Relaxed structures from a DFT study of the reaction H* + H* → H2(g) (recombinative desorption) at neighbouring atoms of two dimers in one row (Ge-H and Ge-H) on otherwise clean Ge(001)-2×1, with one P atom as the first atom's partner in its dimer

They can include metastable forms and reference structures, such as a clean host or a free molecule. Learned potentials proposed many of the starting structures, and made any amorphous part.

A slab (Ge111H34P, net moment 1 μB), relaxed in r2SCAN+rVV10 with the first 64 atoms held:
146
Lattice="16.001 0 0 0 16.001 0 0 0 22.5" pbc="T T F"
H 2 0.829 6
H 6 0.829 6
H 10.001 0.829 6
H 14.001 0.829 6
H 2 3.171 6
H 6 3.171 6
H 10.001 3.171 6
H 14.001 3.171 6
H 2 4.829 6
H 6 4.829 6
H 10.001 4.829 6
H 14.001 4.829 6
H 2 7.171 6
H 6 7.171 6
H 10.001 7.171 6
H 14.001 7.171 6
H 2 8.83 6
H 6 8.83 6
H 10.001 8.83 6
H 14.001 8.83 6
H 2 11.172 6
H 6 11.172 6
H 10.001 11.172 6
H 14.001 11.172 6
H 2 12.83 6
H 6 12.83 6
H 10.001 12.83 6
H 14.001 12.83 6
H 2 15.172 6
H 6 15.172 6
H 10.001 15.172 6
H 14.001 15.172 6
Ge 2 2 7
Ge 6 2 7
Ge 10.001 2 7
Ge 14.001 2 7
Ge 2 6 7
Ge 6 6 7
Ge 10.001 6 7
Ge 14.001 6 7
Ge 2 10.001 7
Ge 6 10.001 7
Ge 10.001 10.001 7
Ge 14.001 10.001 7
Ge 2 14.001 7
Ge 6 14.001 7
Ge 10.001 14.001 7
Ge 14.001 14.001 7
Ge 0 2 8.414
Ge 4 2 8.414
Ge 8.001 2 8.414
Ge 12.001 2 8.414
Ge 0 6 8.414
Ge 4 6 8.414
Ge 8.001 6 8.414
Ge 12.001 6 8.414
Ge 0 10.001 8.414
Ge 4 10.001 8.414
Ge 8.001 10.001 8.414
Ge 12.001 10.001 8.414
Ge 0 14.001 8.414
Ge 4 14.001 8.414
Ge 8.001 14.001 8.414
Ge 12.001 14.001 8.414
Ge 4.021 -0.001 9.829
Ge 7.946 0 9.829
Ge 12.014 0.003 9.824
Ge 15.942 0.001 9.823
Ge 4.061 4 9.825
Ge 7.984 3.996 9.819
Ge 12.062 3.998 9.823
Ge 15.978 4.004 9.834
Ge 4.013 8 9.826
Ge 7.945 8.003 9.813
Ge 12.023 8 9.815
Ge 15.948 8 9.817
Ge 4.063 12 9.827
Ge 7.979 12.004 9.82
Ge 12.053 12.001 9.822
Ge 15.981 11.997 9.833
Ge 1.972 0 11.144
Ge 2.029 4.002 11.146
Ge 10.027 3.992 11.135
Ge 1.97 8 11.15
Ge 9.979 8.008 11.122
Ge 2.03 12.001 11.148
Ge 10.02 12.021 11.135
Ge 9.98 0.002 11.157
Ge 13.972 0.007 11.325
Ge 6.032 3.995 11.329
Ge 14.015 4.015 11.35
Ge 5.981 8.003 11.319
Ge 13.985 7.989 11.313
Ge 6.031 12.002 11.339
Ge 14.011 11.986 11.339
Ge 5.98 15.994 11.339
Ge 2.002 2 12.532
Ge 10.005 2.006 12.547
Ge 2 6 12.541
Ge 10.023 6.001 12.472
Ge 2 10.001 12.54
Ge 9.975 10.017 12.477
Ge 2.002 14.003 12.537
Ge 9.96 14.005 12.532
Ge 6.003 1.999 12.799
Ge 14.002 2.003 12.797
Ge 5.996 6.006 12.777
Ge 13.976 6.023 12.815
Ge 6.004 9.986 12.793
Ge 14 9.969 12.794
Ge 6.019 13.999 12.812
Ge 14.013 14.001 12.775
Ge 11.849 9.877 14.037
Ge 8.088 1.847 14.148
Ge 0.091 1.87 14.128
Ge 3.911 2.127 14.13
Ge 11.921 2.168 14.146
Ge 3.918 5.87 14.136
Ge 8.127 6.016 14.054
Ge 11.833 6.017 14.097
Ge 0.08 6.133 14.134
Ge 0.085 9.859 14.14
Ge 8.134 9.998 14.07
Ge 3.916 10.127 14.135
Ge 3.919 13.868 14.13
Ge 11.914 13.934 14.086
Ge 0.088 14.129 14.131
Ge 8.118 14.088 14.137
Ge 10.977 0.041 14.938
Ge 9.058 3.945 14.93
Ge 0.984 4.003 14.915
Ge 3.016 7.999 14.923
Ge 0.98 11.995 14.916
Ge 3.015 15.996 14.917
Ge 8.957 7.999 15.265
Ge 8.722 12.018 15.316
P 11.358 7.982 15.379
Ge 11.237 11.913 15.354
Ge 0.623 0 15.745
Ge 3.376 3.996 15.746
Ge 11.43 4.096 15.721
Ge 3.372 12.001 15.744
Ge 8.597 15.971 15.742
Ge 0.628 7.993 15.756
H 8.504 7.971 16.734
H 8.198 11.966 16.762

A slab (Ge111H34P, net moment 1 μB), relaxed in r2SCAN+rVV10 with the first 64 atoms held:
146
Lattice="16.001 0 0 0 16.001 0 0 0 22.5" pbc="T T F"
H 2 0.829 6
H 6 0.829 6
H 10.001 0.829 6
H 14.001 0.829 6
H 2 3.171 6
H 6 3.171 6
H 10.001 3.171 6
H 14.001 3.171 6
H 2 4.829 6
H 6 4.829 6
H 10.001 4.829 6
H 14.001 4.829 6
H 2 7.171 6
H 6 7.171 6
H 10.001 7.171 6
H 14.001 7.171 6
H 2 8.83 6
H 6 8.83 6
H 10.001 8.83 6
H 14.001 8.83 6
H 2 11.172 6
H 6 11.172 6
H 10.001 11.172 6
H 14.001 11.172 6
H 2 12.83 6
H 6 12.83 6
H 10.001 12.83 6
H 14.001 12.83 6
H 2 15.172 6
H 6 15.172 6
H 10.001 15.172 6
H 14.001 15.172 6
Ge 2 2 7
Ge 6 2 7
Ge 10.001 2 7
Ge 14.001 2 7
Ge 2 6 7
Ge 6 6 7
Ge 10.001 6 7
Ge 14.001 6 7
Ge 2 10.001 7
Ge 6 10.001 7
Ge 10.001 10.001 7
Ge 14.001 10.001 7
Ge 2 14.001 7
Ge 6 14.001 7
Ge 10.001 14.001 7
Ge 14.001 14.001 7
Ge 0 2 8.414
Ge 4 2 8.414
Ge 8.001 2 8.414
Ge 12.001 2 8.414
Ge 0 6 8.414
Ge 4 6 8.414
Ge 8.001 6 8.414
Ge 12.001 6 8.414
Ge 0 10.001 8.414
Ge 4 10.001 8.414
Ge 8.001 10.001 8.414
Ge 12.001 10.001 8.414
Ge 0 14.001 8.414
Ge 4 14.001 8.414
Ge 8.001 14.001 8.414
Ge 12.001 14.001 8.414
Ge 4.059 0.001 9.822
Ge 7.99 0.001 9.826
Ge 12.055 0 9.829
Ge 15.981 0 9.83
Ge 4.021 4.003 9.832
Ge 7.938 3.999 9.822
Ge 12.02 3.996 9.818
Ge 15.938 4.003 9.827
Ge 4.06 7.999 9.824
Ge 7.974 7.999 9.811
Ge 12.051 8.001 9.819
Ge 15.994 8.001 9.821
Ge 4.018 11.998 9.83
Ge 7.949 12.002 9.822
Ge 12.025 12.003 9.818
Ge 15.936 11.999 9.829
Ge 2.029 0.001 11.145
Ge 1.97 4.001 11.146
Ge 9.978 3.98 11.127
Ge 2.033 8.001 11.149
Ge 10.012 7.997 11.126
Ge 1.969 11.999 11.148
Ge 9.988 12.011 11.131
Ge 10.027 15.997 11.161
Ge 6.028 0.008 11.323
Ge 14.019 -0.001 11.339
Ge 5.982 4.011 11.346
Ge 13.966 4.006 11.336
Ge 6.026 7.991 11.327
Ge 14.028 8.007 11.308
Ge 5.986 11.991 11.333
Ge 13.967 12 11.343
Ge 2 2 12.535
Ge 10 2.001 12.543
Ge 2.001 6 12.539
Ge 9.954 5.98 12.472
Ge 1.999 10 12.541
Ge 9.976 10.008 12.473
Ge 2 14.002 12.534
Ge 10.028 13.991 12.531
Ge 6.003 2.002 12.797
Ge 13.998 2.007 12.797
Ge 6.028 6.011 12.821
Ge 14.01 6.027 12.784
Ge 6.004 9.985 12.793
Ge 13.996 9.979 12.794
Ge 5.986 14.005 12.775
Ge 13.985 14.002 12.809
Ge 11.861 6.146 14.033
Ge 11.844 9.905 14.038
Ge 3.913 1.874 14.13
Ge 11.909 1.908 14.139
Ge 0.086 2.13 14.13
Ge 8.087 2.156 14.144
Ge 0.088 5.876 14.139
Ge 8.159 5.91 14.119
Ge 3.92 6.135 14.135
Ge 3.916 9.869 14.137
Ge 8.136 9.989 14.066
Ge 0.082 10.126 14.137
Ge 0.084 13.872 14.126
Ge 8.088 13.976 14.083
Ge 3.911 14.134 14.132
Ge 11.889 14.072 14.136
Ge 0.984 -0.001 14.916
Ge 9.041 0.054 14.929
Ge 3.015 4.006 14.917
Ge 0.991 8.003 14.927
Ge 3.016 12.001 14.917
Ge 10.974 4.034 14.959
Ge 8.905 7.974 15.252
Ge 8.798 11.983 15.33
Ge 11.307 11.967 15.326
P 11.324 8.011 15.389
Ge 3.376 0.005 15.746
Ge 0.622 3.998 15.747
Ge 8.588 4.038 15.745
Ge 0.622 12.004 15.743
Ge 11.419 15.995 15.727
Ge 3.38 8 15.754
H 8.502 8.01 16.738
H 8.215 11.987 16.754

A slab (Ge111H34P, net moment 1 μB), relaxed in r2SCAN+rVV10 with the first 64 atoms held:
146
Lattice="16.001 0 0 0 16.001 0 0 0 25" pbc="T T F"
H 2 0.829 6
H 6 0.829 6
H 10.001 0.829 6
H 14.001 0.829 6
H 2 3.171 6
H 6 3.171 6
H 10.001 3.171 6
H 14.001 3.171 6
H 2 4.829 6
H 6 4.829 6
H 10.001 4.829 6
H 14.001 4.829 6
H 2 7.171 6
H 6 7.171 6
H 10.001 7.171 6
H 14.001 7.171 6
H 2 8.83 6
H 6 8.83 6
H 10.001 8.83 6
H 14.001 8.83 6
H 2 11.172 6
H 6 11.172 6
H 10.001 11.172 6
H 14.001 11.172 6
H 2 12.83 6
H 6 12.83 6
H 10.001 12.83 6
H 14.001 12.83 6
H 2 15.172 6
H 6 15.172 6
H 10.001 15.172 6
H 14.001 15.172 6
Ge 2 2 7
Ge 6 2 7
Ge 10.001 2 7
Ge 14.001 2 7
Ge 2 6 7
Ge 6 6 7
Ge 10.001 6 7
Ge 14.001 6 7
Ge 2 10.001 7
Ge 6 10.001 7
Ge 10.001 10.001 7
Ge 14.001 10.001 7
Ge 2 14.001 7
Ge 6 14.001 7
Ge 10.001 14.001 7
Ge 14.001 14.001 7
Ge 0 2 8.414
Ge 4 2 8.414
Ge 8.001 2 8.414
Ge 12.001 2 8.414
Ge 0 6 8.414
Ge 4 6 8.414
Ge 8.001 6 8.414
Ge 12.001 6 8.414
Ge 0 10.001 8.414
Ge 4 10.001 8.414
Ge 8.001 10.001 8.414
Ge 12.001 10.001 8.414
Ge 0 14.001 8.414
Ge 4 14.001 8.414
Ge 8.001 14.001 8.414
Ge 12.001 14.001 8.414
Ge 4.022 -0.001 9.829
Ge 7.946 0.001 9.828
Ge 12.013 0.002 9.824
Ge 15.942 0.001 9.823
Ge 4.061 4 9.824
Ge 7.984 3.996 9.819
Ge 12.062 3.998 9.823
Ge 15.978 4.004 9.834
Ge 4.014 8 9.826
Ge 7.945 8.002 9.812
Ge 12.022 8 9.816
Ge 15.948 7.999 9.817
Ge 4.064 12 9.827
Ge 7.98 12.004 9.82
Ge 12.053 12.001 9.822
Ge 15.98 11.998 9.833
Ge 1.972 0.001 11.144
Ge 2.029 4.003 11.146
Ge 10.027 3.992 11.135
Ge 1.97 8.001 11.149
Ge 9.978 8.011 11.122
Ge 2.031 12.002 11.147
Ge 10.021 12.021 11.138
Ge 9.979 0 11.157
Ge 13.972 0.006 11.324
Ge 6.032 3.994 11.329
Ge 14.015 4.015 11.349
Ge 5.982 8.003 11.318
Ge 13.985 7.99 11.313
Ge 6.032 12.001 11.339
Ge 14.011 11.986 11.339
Ge 5.981 15.993 11.338
Ge 2.001 2.002 12.531
Ge 10.007 2.004 12.545
Ge 2 6.001 12.541
Ge 10.024 6.002 12.471
Ge 2 10.003 12.538
Ge 9.977 10.018 12.48
Ge 2.002 14.004 12.537
Ge 9.962 14.005 12.535
Ge 6.003 1.998 12.798
Ge 14.002 2.003 12.796
Ge 5.997 6.006 12.776
Ge 13.976 6.024 12.815
Ge 6.006 9.985 12.794
Ge 13.998 9.969 12.794
Ge 6.021 13.999 12.812
Ge 14.011 14.001 12.775
Ge 11.85 9.883 14.041
Ge 8.09 1.846 14.146
Ge 0.09 1.87 14.128
Ge 3.911 2.125 14.128
Ge 11.92 2.166 14.146
Ge 3.919 5.868 14.136
Ge 8.128 6.018 14.054
Ge 11.833 6.019 14.097
Ge 0.08 6.132 14.134
Ge 0.085 9.859 14.138
Ge 8.136 10.001 14.072
Ge 3.917 10.125 14.132
Ge 3.92 13.866 14.128
Ge 11.915 13.93 14.09
Ge 0.087 14.128 14.129
Ge 8.119 14.086 14.139
Ge 10.979 0.038 14.938
Ge 9.06 3.945 14.926
Ge 0.983 4.002 14.917
Ge 3.017 7.997 14.921
Ge 0.979 11.994 14.914
Ge 3.015 15.993 14.914
Ge 8.958 8.001 15.265
Ge 8.727 12.018 15.319
P 11.358 7.984 15.378
Ge 11.242 11.914 15.368
Ge 0.623 -0.001 15.743
Ge 3.377 3.994 15.745
Ge 11.431 4.095 15.72
Ge 3.372 11.999 15.742
Ge 8.598 15.971 15.741
Ge 0.629 7.993 15.753
H 8.503 7.97 16.735
H 8.2 11.967 16.764

A slab (Ge111H32P, net moment 1 μB), relaxed in r2SCAN+rVV10 with the first 64 atoms held:
144
Lattice="16.001 0 0 0 16.001 0 0 0 25" pbc="T T F"
H 2 0.829 6
H 6 0.829 6
H 10.001 0.829 6
H 14.001 0.829 6
H 2 3.171 6
H 6 3.171 6
H 10.001 3.171 6
H 14.001 3.171 6
H 2 4.829 6
H 6 4.829 6
H 10.001 4.829 6
H 14.001 4.829 6
H 2 7.171 6
H 6 7.171 6
H 10.001 7.171 6
H 14.001 7.171 6
H 2 8.83 6
H 6 8.83 6
H 10.001 8.83 6
H 14.001 8.83 6
H 2 11.172 6
H 6 11.172 6
H 10.001 11.172 6
H 14.001 11.172 6
H 2 12.83 6
H 6 12.83 6
H 10.001 12.83 6
H 14.001 12.83 6
H 2 15.172 6
H 6 15.172 6
H 10.001 15.172 6
H 14.001 15.172 6
Ge 2 2 7
Ge 6 2 7
Ge 10.001 2 7
Ge 14.001 2 7
Ge 2 6 7
Ge 6 6 7
Ge 10.001 6 7
Ge 14.001 6 7
Ge 2 10.001 7
Ge 6 10.001 7
Ge 10.001 10.001 7
Ge 14.001 10.001 7
Ge 2 14.001 7
Ge 6 14.001 7
Ge 10.001 14.001 7
Ge 14.001 14.001 7
Ge 0 2 8.414
Ge 4 2 8.414
Ge 8.001 2 8.414
Ge 12.001 2 8.414
Ge 0 6 8.414
Ge 4 6 8.414
Ge 8.001 6 8.414
Ge 12.001 6 8.414
Ge 0 10.001 8.414
Ge 4 10.001 8.414
Ge 8.001 10.001 8.414
Ge 12.001 10.001 8.414
Ge 0 14.001 8.414
Ge 4 14.001 8.414
Ge 8.001 14.001 8.414
Ge 12.001 14.001 8.414
Ge 4.015 0.001 9.822
Ge 7.939 0.001 9.822
Ge 12.019 0 9.82
Ge 15.944 0.002 9.82
Ge 4.068 4.001 9.826
Ge 7.989 3.996 9.826
Ge 12.06 3.999 9.829
Ge 15.984 4.003 9.832
Ge 4.013 7.998 9.824
Ge 7.933 8.005 9.819
Ge 12.014 8.005 9.828
Ge 15.947 7.999 9.815
Ge 4.063 11.999 9.826
Ge 7.978 12.002 9.821
Ge 12.056 11.999 9.824
Ge 15.983 11.997 9.829
Ge 1.972 0.002 11.143
Ge 9.977 0.015 11.137
Ge 2.036 4.004 11.145
Ge 1.969 7.996 11.146
Ge 9.962 7.991 11.142
Ge 2.031 11.998 11.147
Ge 10.02 11.999 11.142
Ge 10.03 4.004 11.153
Ge 5.971 0.008 11.326
Ge 13.977 0.012 11.321
Ge 6.038 4.005 11.336
Ge 14.023 4.015 11.342
Ge 5.969 7.989 11.324
Ge 13.989 7.981 11.313
Ge 6.031 11.992 11.337
Ge 14.017 11.983 11.336
Ge 2.004 2.001 12.531
Ge 9.999 1.996 12.543
Ge 2.008 6 12.544
Ge 10.018 6.003 12.525
Ge 2.004 9.997 12.535
Ge 9.976 10.015 12.536
Ge 2.003 14.002 12.531
Ge 9.983 14.005 12.512
Ge 6.008 2.002 12.797
Ge 14.008 2.007 12.791
Ge 6.035 6.004 12.802
Ge 13.984 6.014 12.816
Ge 6.004 9.978 12.792
Ge 14.024 9.965 12.787
Ge 5.99 14.008 12.78
Ge 14.036 14.003 12.765
Ge 0.094 1.874 14.126
Ge 8.094 1.877 14.144
Ge 3.917 2.131 14.128
Ge 11.928 2.19 14.135
Ge 3.935 5.868 14.128
Ge 11.859 6.024 14.111
Ge 0.086 6.134 14.133
Ge 8.136 6.149 14.138
Ge 8.085 9.773 14.15
Ge 11.897 9.803 14.052
Ge 0.098 9.852 14.141
Ge 3.917 10.119 14.126
Ge 3.912 13.873 14.127
Ge 11.937 13.965 14.069
Ge 0.098 14.129 14.131
Ge 8.077 14.168 14.11
Ge 8.827 11.97 14.831
Ge 3.014 0.003 14.915
Ge 11.001 0.068 14.942
Ge 0.991 4.006 14.916
Ge 9.023 4.014 14.885
Ge 3.024 7.989 14.922
Ge 0.986 11.991 14.911
Ge 11.255 11.902 15.247
P 11.421 7.962 15.401
Ge 0.622 0.003 15.744
Ge 3.383 4.001 15.741
Ge 11.394 4.098 15.707
Ge 3.379 11.995 15.736
Ge 8.608 0.004 15.76
Ge 0.635 7.988 15.759
Ge 8.938 7.967 15.754

A slab (Ge111H32P, net moment 1 μB), relaxed in r2SCAN+rVV10 with the first 64 atoms held:
144
Lattice="16.001 0 0 0 16.001 0 0 0 25" pbc="T T F"
H 2 0.829 6
H 6 0.829 6
H 10.001 0.829 6
H 14.001 0.829 6
H 2 3.171 6
H 6 3.171 6
H 10.001 3.171 6
H 14.001 3.171 6
H 2 4.829 6
H 6 4.829 6
H 10.001 4.829 6
H 14.001 4.829 6
H 2 7.171 6
H 6 7.171 6
H 10.001 7.171 6
H 14.001 7.171 6
H 2 8.83 6
H 6 8.83 6
H 10.001 8.83 6
H 14.001 8.83 6
H 2 11.172 6
H 6 11.172 6
H 10.001 11.172 6
H 14.001 11.172 6
H 2 12.83 6
H 6 12.83 6
H 10.001 12.83 6
H 14.001 12.83 6
H 2 15.172 6
H 6 15.172 6
H 10.001 15.172 6
H 14.001 15.172 6
Ge 2 2 7
Ge 6 2 7
Ge 10.001 2 7
Ge 14.001 2 7
Ge 2 6 7
Ge 6 6 7
Ge 10.001 6 7
Ge 14.001 6 7
Ge 2 10.001 7
Ge 6 10.001 7
Ge 10.001 10.001 7
Ge 14.001 10.001 7
Ge 2 14.001 7
Ge 6 14.001 7
Ge 10.001 14.001 7
Ge 14.001 14.001 7
Ge 0 2 8.414
Ge 4 2 8.414
Ge 8.001 2 8.414
Ge 12.001 2 8.414
Ge 0 6 8.414
Ge 4 6 8.414
Ge 8.001 6 8.414
Ge 12.001 6 8.414
Ge 0 10.001 8.414
Ge 4 10.001 8.414
Ge 8.001 10.001 8.414
Ge 12.001 10.001 8.414
Ge 0 14.001 8.414
Ge 4 14.001 8.414
Ge 8.001 14.001 8.414
Ge 12.001 14.001 8.414
Ge 4.065 0 9.824
Ge 7.993 0 9.828
Ge 12.053 0 9.83
Ge 15.985 0 9.828
Ge 4.016 4.001 9.827
Ge 7.941 3.998 9.823
Ge 12.02 3.998 9.817
Ge 15.938 4.003 9.826
Ge 4.061 8 9.825
Ge 7.974 8.001 9.814
Ge 12.047 8 9.822
Ge 15.993 8.001 9.82
Ge 4.017 12 9.827
Ge 7.941 12.004 9.822
Ge 12.02 12.002 9.817
Ge 15.937 11.999 9.826
Ge 2.033 0.002 11.145
Ge 1.969 4 11.146
Ge 9.98 3.969 11.132
Ge 2.031 8.002 11.149
Ge 10.008 8 11.138
Ge 1.969 12.003 11.145
Ge 9.98 12.031 11.131
Ge 10.028 0 11.169
Ge 6.033 -0.001 11.328
Ge 14.023 0 11.333
Ge 5.976 3.998 11.335
Ge 13.967 4.001 11.335
Ge 6.029 8 11.33
Ge 14.027 8.001 11.31
Ge 5.977 12.003 11.334
Ge 13.967 12.001 11.335
Ge 2.002 2.002 12.537
Ge 1.999 6.001 12.535
Ge 9.973 5.977 12.476
Ge 1.999 10.004 12.537
Ge 9.973 10.024 12.477
Ge 2.001 14.003 12.535
Ge 10.004 13.999 12.549
Ge 10.003 2 12.551
Ge 6.007 1.997 12.794
Ge 13.999 2.002 12.797
Ge 6.002 6.004 12.797
Ge 14.018 6.019 12.786
Ge 6.003 9.996 12.795
Ge 14.017 9.983 12.784
Ge 6.007 14.004 12.796
Ge 13.999 13.999 12.799
Ge 11.87 6.093 14.04
Ge 11.87 9.911 14.04
Ge 3.918 1.868 14.129
Ge 11.913 1.887 14.135
Ge 0.087 2.126 14.128
Ge 8.091 2.123 14.136
Ge 8.118 5.826 14.098
Ge 0.092 5.868 14.141
Ge 3.912 6.128 14.132
Ge 3.914 9.872 14.132
Ge 0.092 10.126 14.141
Ge 8.117 10.173 14.098
Ge 0.088 13.868 14.129
Ge 8.093 13.876 14.135
Ge 3.916 14.133 14.127
Ge 11.912 14.116 14.135
Ge 8.925 8 14.849
Ge 9 -0.001 14.898
Ge 3.017 3.995 14.917
Ge 0.995 7.997 14.924
Ge 3.017 12.004 14.916
Ge 0.986 15.997 14.915
Ge 10.993 3.997 14.956
Ge 10.992 12.007 14.958
P 11.229 8.002 15.332
Ge 3.376 -0.001 15.743
Ge 11.371 0.001 15.737
Ge 0.625 3.991 15.749
Ge 3.384 8 15.747
Ge 0.625 12.003 15.749
Ge 8.611 3.994 15.76
Ge 8.61 12.005 15.76

A slab (Ge111H32P, net moment 1 μB), relaxed in r2SCAN+rVV10 with the first 64 atoms held:
144
Lattice="16.001 0 0 0 16.001 0 0 0 25" pbc="T T F"
H 2 0.829 6
H 6 0.829 6
H 10.001 0.829 6
H 14.001 0.829 6
H 2 3.171 6
H 6 3.171 6
H 10.001 3.171 6
H 14.001 3.171 6
H 2 4.829 6
H 6 4.829 6
H 10.001 4.829 6
H 14.001 4.829 6
H 2 7.171 6
H 6 7.171 6
H 10.001 7.171 6
H 14.001 7.171 6
H 2 8.83 6
H 6 8.83 6
H 10.001 8.83 6
H 14.001 8.83 6
H 2 11.172 6
H 6 11.172 6
H 10.001 11.172 6
H 14.001 11.172 6
H 2 12.83 6
H 6 12.83 6
H 10.001 12.83 6
H 14.001 12.83 6
H 2 15.172 6
H 6 15.172 6
H 10.001 15.172 6
H 14.001 15.172 6
Ge 2 2 7
Ge 6 2 7
Ge 10.001 2 7
Ge 14.001 2 7
Ge 2 6 7
Ge 6 6 7
Ge 10.001 6 7
Ge 14.001 6 7
Ge 2 10.001 7
Ge 6 10.001 7
Ge 10.001 10.001 7
Ge 14.001 10.001 7
Ge 2 14.001 7
Ge 6 14.001 7
Ge 10.001 14.001 7
Ge 14.001 14.001 7
Ge 0 2 8.414
Ge 4 2 8.414
Ge 8.001 2 8.414
Ge 12.001 2 8.414
Ge 0 6 8.414
Ge 4 6 8.414
Ge 8.001 6 8.414
Ge 12.001 6 8.414
Ge 0 10.001 8.414
Ge 4 10.001 8.414
Ge 8.001 10.001 8.414
Ge 12.001 10.001 8.414
Ge 0 14.001 8.414
Ge 4 14.001 8.414
Ge 8.001 14.001 8.414
Ge 12.001 14.001 8.414
Ge 4.014 0 9.825
Ge 7.938 0 9.824
Ge 12.013 0 9.824
Ge 15.936 0 9.824
Ge 4.066 4.001 9.824
Ge 7.983 3.999 9.822
Ge 12.06 4 9.825
Ge 15.984 4.003 9.829
Ge 4.016 8 9.825
Ge 7.934 8.001 9.819
Ge 12.018 8 9.821
Ge 15.946 8.001 9.817
Ge 4.066 12 9.825
Ge 7.984 12.003 9.823
Ge 12.06 12.001 9.825
Ge 15.985 11.999 9.829
Ge 1.967 0.001 11.143
Ge 9.97 -0.001 11.144
Ge 2.033 4.003 11.144
Ge 10.027 3.991 11.144
Ge 1.97 8.002 11.144
Ge 9.971 7.999 11.133
Ge 2.033 12.003 11.144
Ge 10.028 12.009 11.144
Ge 5.971 0 11.33
Ge 13.968 0 11.33
Ge 6.032 4.001 11.334
Ge 14.023 4.005 11.337
Ge 5.972 8 11.33
Ge 13.983 8 11.314
Ge 6.033 11.998 11.334
Ge 14.023 11.995 11.337
Ge 2.001 2.002 12.531
Ge 9.999 1.994 12.535
Ge 2.004 6.003 12.536
Ge 9.983 6 12.508
Ge 2.004 10.003 12.533
Ge 9.984 9.999 12.506
Ge 2.002 14.003 12.535
Ge 10 14.006 12.538
Ge 6.004 1.999 12.794
Ge 14 2.001 12.792
Ge 6.014 6.005 12.794
Ge 14.006 6.018 12.789
Ge 6.014 9.995 12.795
Ge 14.006 9.982 12.791
Ge 6.004 14.001 12.792
Ge 14 13.999 12.791
Ge 0.088 1.868 14.126
Ge 8.091 1.863 14.134
Ge 3.914 2.128 14.125
Ge 11.914 2.145 14.129
Ge 3.923 5.87 14.127
Ge 11.88 5.959 14.076
Ge 0.091 6.132 14.131
Ge 8.108 6.139 14.129
Ge 0.092 9.865 14.131
Ge 8.11 9.862 14.127
Ge 11.879 10.043 14.076
Ge 3.92 10.128 14.125
Ge 3.917 13.87 14.129
Ge 11.916 13.858 14.13
Ge 0.087 14.128 14.127
Ge 8.089 14.137 14.135
Ge 11.018 0.001 14.93
Ge 0.986 3.998 14.911
Ge 8.991 4.002 14.885
Ge 3.022 7.998 14.913
Ge 0.986 11.998 14.912
Ge 8.991 11.998 14.884
Ge 3.015 15.999 14.913
P 11.237 8.001 15.056
Ge 3.378 3.999 15.739
Ge 11.376 4.064 15.701
Ge 0.632 7.998 15.747
Ge 8.863 8.001 15.707
Ge 11.376 11.937 15.7
Ge 3.378 11.997 15.74
Ge 0.624 15.999 15.741
Ge 8.626 0 15.752
